Relaxed crystal structures

CrSb2 (C2/c), relaxed in r2SCAN:
{"group": "C2/c", "cell": {"a": 7.74, "b": 6.069, "c": 7.302, "beta": 116.92}, "sites": [["Cr", "4e", 0, 0.0362, 0.25], ["Sb", "8f", 0.1218, 0.3144, 0.5983]]}

CrSb2 (I4/mcm), no spin, relaxed in r2SCAN:
{"group": "I4/mcm", "cell": {"a": 6.426, "c": 5.568}, "sites": [["Cr", "4a", 0, 0, 0.25], ["Sb", "8h", 0.1599, 0.6599, 0]]}

Nb2Co (I4/mcm), relaxed in r2SCAN:
{"group": "I4/mcm", "cell": {"a": 6.078, "c": 5.002}, "sites": [["Nb", "8h", 0.1603, 0.6603, 0], ["Co", "4a", 0, 0, 0.25]]}

ScSb2 (I4/mcm), relaxed in r2SCAN:
{"group": "I4/mcm", "cell": {"a": 6.794, "c": 6.5}, "sites": [["Sc", "4a", 0, 0, 0.25], ["Sb", "8h", 0.1476, 0.6476, 0]]}

ZrSb2 (I4/mcm), relaxed in r2SCAN:
{"group": "I4/mcm", "cell": {"a": 6.834, "c": 6.28}, "sites": [["Zr", "4a", 0, 0, 0.25], ["Sb", "8h", 0.1472, 0.6472, 0]]}
